Relaxed structures: R-3m GeSb2Te4(0001) on R-3c Al2O3(0001)

4 cells of GeSb2Te4(0001) on 3 of Al2O3(0001), with [2-1-10] along [10-10]; the film is strained by −3.5% and −3.5% in the plane and +3.6% along its normal. The learned potential PET-MAD placed the film on the substrate, for up to three pairs of terminations. DFT then relaxed up to 6 Å on each side of the interface, with the rest of the substrate held and the rest of the film rigid, and the same atoms of each slab alone.

The interface (48 Al, 8 Ge, 72 O, 16 Sb and 32 Te atoms), relaxed in r2SCAN+rVV10:
176
Lattice="0 8.2256 0 -7.1236 -4.1128 0 0 0 57.6" pbc="T T F"
Al -2.374 -1.37 6.92
Al -4.748 2.742 6.92
Al 0.001 2.742 6.92
O -6.32 -2.845 7.112
O -4.053 -1.332 7.112
O -6.249 0.062 7.112
O -1.5 0.062 7.112
O -3.945 1.268 7.112
O -6.427 2.781 7.112
O -1.678 2.781 7.112
O -3.874 4.175 7.112
O -1.571 5.381 7.112
Al -2.374 1.37 7.995
Al -4.749 5.483 7.995
Al 0 5.483 7.995
Al -4.749 0 8.258
Al 0 0 8.258
Al -2.374 4.112 8.258
O -5.489 -1.463 9.258
O -3.112 0.089 9.259
O -5.646 1.371 9.26
O -0.896 1.371 9.26
O -3.115 2.649 9.258
O -5.486 4.202 9.259
O -0.737 4.202 9.259
O -3.271 5.484 9.26
O -0.74 6.762 9.258
Al -4.749 2.741 10.133
Al 0 2.741 10.133
Al -2.374 6.854 10.133
Al -4.749 -2.742 10.59
Al -2.375 1.371 10.59
Al 0 5.484 10.59
O -6.396 -2.631 11.436
O -3.829 -1.371 11.436
O -6.396 -0.111 11.436
O -1.647 -0.111 11.436
O -4.022 1.482 11.436
O -6.203 2.742 11.436
O -1.454 2.742 11.436
O -4.022 4.001 11.436
O -1.647 5.595 11.436
Al -4.749 0 12.274
Al 0 0 12.274
Al -2.374 4.113 12.274
Al -2.374 -1.371 12.757
Al -4.749 2.742 12.757
Al 0 2.742 12.757
O -5.476 -1.259 13.595
O -3.295 0 13.595
O -5.476 1.26 13.595
O -0.727 1.259 13.595
O -3.102 2.853 13.595
O -5.669 4.113 13.595
O -0.92 4.113 13.595
O -3.102 5.372 13.595
O -0.727 6.966 13.595
Al -4.749 -2.742 14.433
Al -2.374 1.371 14.433
Al 0 5.484 14.433
Al -4.749 0 14.915
Al 0 0 14.915
Al -2.374 4.113 14.915
O -6.203 -2.742 15.754
O -4.022 -1.482 15.754
O -6.396 0.111 15.754
O -1.647 0.111 15.754
O -3.829 1.371 15.754
O -6.396 2.63 15.754
O -1.647 2.631 15.754
O -4.022 4.224 15.754
O -1.454 5.484 15.754
Al -2.374 -1.371 16.592
Al -4.749 2.742 16.592
Al 0 2.742 16.592
Al -4.749 -2.742 17.074
Al -2.374 1.371 17.074
Al 0 5.484 17.074
O -5.669 -1.371 17.912
O -3.102 -0.111 17.912
O -5.476 1.482 17.912
O -0.727 1.482 17.912
O -3.295 2.742 17.912
O -5.476 4.001 17.912
O -0.727 4.001 17.912
O -3.102 5.595 17.912
O -0.92 6.855 17.912
Al -4.754 -0.001 18.756
Al 0 0.002 18.754
Al -2.369 4.114 18.756
Al -2.376 -1.367 19.225
Al -4.746 2.743 19.216
Al -0.001 2.74 19.229
O -6.38 -2.837 20.094
O -4.016 -1.275 20.096
O -6.216 0.003 20.079
O -1.472 0.007 20.083
O -4.007 1.281 20.1
O -6.381 2.839 20.084
O -1.647 2.833 20.087
O -3.855 4.113 20.109
O -1.643 5.387 20.075
Al -4.751 -2.731 21.102
Al -2.367 1.369 21.093
Al -0.004 5.482 21.061
Al 0.001 0.009 21.346
Al -4.75 -0.011 21.356
Al -2.371 4.124 21.352
O -5.631 1.305 22.218
O -0.868 1.311 22.248
O -0.796 4.222 22.213
O -0.695 6.812 22.197
O -5.465 -1.407 22.265
O -3.18 0.096 22.251
O -3.057 2.71 22.256
O -5.555 4.215 22.254
O -3.238 5.436 22.258
Al -4.744 2.734 22.395
Al -2.357 6.864 22.543
Al -0.019 2.752 22.556
Te -4.743 1.216 25.276
Te -1.164 3.194 25.273
Te -4.788 5.305 25.311
Te -1.264 7.359 25.267
Sb -0.006 5.317 26.937
Sb -7.093 -2.823 27.108
Sb -3.529 -0.865 27.082
Sb -3.658 3.266 27.1
Te -5.976 -0.859 29.111
Te -5.93 3.228 29.107
Te -2.383 5.331 29.132
Te -2.397 1.195 29.163
Ge -4.751 1.219 30.851
Ge -1.189 3.276 30.851
Ge -4.751 5.332 30.851
Ge -1.189 7.388 30.851
Te -3.567 -0.836 32.596
Te -0.005 1.22 32.596
Te -3.567 3.276 32.596
Te -0.005 5.333 32.596
Sb -5.938 -0.837 34.674
Sb -2.376 1.22 34.674
Sb -5.938 3.276 34.674
Sb -2.376 5.332 34.674
Te -4.754 1.221 36.437
Te -1.192 3.277 36.437
Te -4.754 5.333 36.437
Te -1.192 7.39 36.437
Te -3.566 -0.835 39.511
Te -0.004 1.221 39.511
Te -3.566 3.277 39.511
Te -0.004 5.334 39.511
Sb -5.94 -0.835 41.275
Sb -2.378 1.221 41.275
Sb -5.94 3.278 41.275
Sb -2.378 5.334 41.275
Te -4.754 1.22 43.354
Te -1.192 3.276 43.354
Te -4.754 5.333 43.354
Te -1.192 7.389 43.354
Ge -3.564 -0.837 45.101
Ge -0.002 1.219 45.101
Ge -3.564 3.276 45.101
Ge -0.002 5.332 45.101
Te -5.943 -0.835 46.811
Te -2.381 1.222 46.811
Te -5.943 3.278 46.811
Te -2.381 5.334 46.811
Sb -4.75 1.225 48.892
Sb -1.188 3.281 48.892
Sb -4.75 5.338 48.892
Sb -1.188 7.394 48.892
Te -3.566 -0.833 50.654
Te -0.004 1.223 50.654
Te -3.566 3.28 50.654
Te -0.004 5.336 50.654

The strained slab of R-3m GeSb2Te4(0001) alone (8 Ge, 16 Sb and 32 Te atoms), relaxed in r2SCAN+rVV10:
56
Lattice="0 8.2256 0 -7.1236 -4.1128 0 0 0 38.4" pbc="T T F"
Te -4.756 1.252 6.525
Te -1.194 3.308 6.525
Te -4.756 5.365 6.525
Te -1.194 7.421 6.525
Sb -7.112 -2.831 8.286
Sb -3.55 -0.774 8.286
Sb -7.112 1.282 8.286
Sb -3.55 3.339 8.286
Te -5.942 -0.8 10.352
Te -2.38 1.256 10.352
Te -5.942 3.313 10.352
Te -2.38 5.369 10.352
Ge -4.741 1.275 12.077
Ge -1.179 3.331 12.077
Ge -4.741 5.388 12.077
Ge -1.179 7.444 12.077
Te -7.119 -2.837 13.822
Te -3.557 -0.781 13.822
Te -7.119 1.276 13.822
Te -3.557 3.332 13.822
Sb -5.928 -0.781 15.9
Sb -2.367 1.275 15.9
Sb -5.928 3.331 15.9
Sb -2.367 5.388 15.9
Te -4.744 1.276 17.663
Te -1.182 3.333 17.663
Te -4.744 5.389 17.663
Te -1.182 7.445 17.663
Te -7.118 -2.836 20.736
Te -3.556 -0.78 20.736
Te -7.118 1.276 20.736
Te -3.556 3.333 20.736
Sb -5.93 -0.779 22.501
Sb -2.369 1.277 22.501
Sb -5.93 3.333 22.501
Sb -2.369 5.39 22.501
Te -4.744 1.275 24.58
Te -1.182 3.332 24.58
Te -4.744 5.388 24.58
Te -1.182 7.445 24.58
Ge -7.116 -2.838 26.326
Ge -3.554 -0.782 26.326
Ge -7.116 1.275 26.326
Ge -3.554 3.331 26.326
Te -5.933 -0.779 28.036
Te -2.372 1.277 28.036
Te -5.933 3.334 28.036
Te -2.372 5.39 28.036
Sb -4.74 1.281 30.117
Sb -1.178 3.337 30.117
Sb -4.74 5.393 30.117
Sb -1.178 7.45 30.117
Te -7.118 -2.834 31.879
Te -3.556 -0.778 31.879
Te -7.118 1.279 31.879
Te -3.556 3.335 31.879
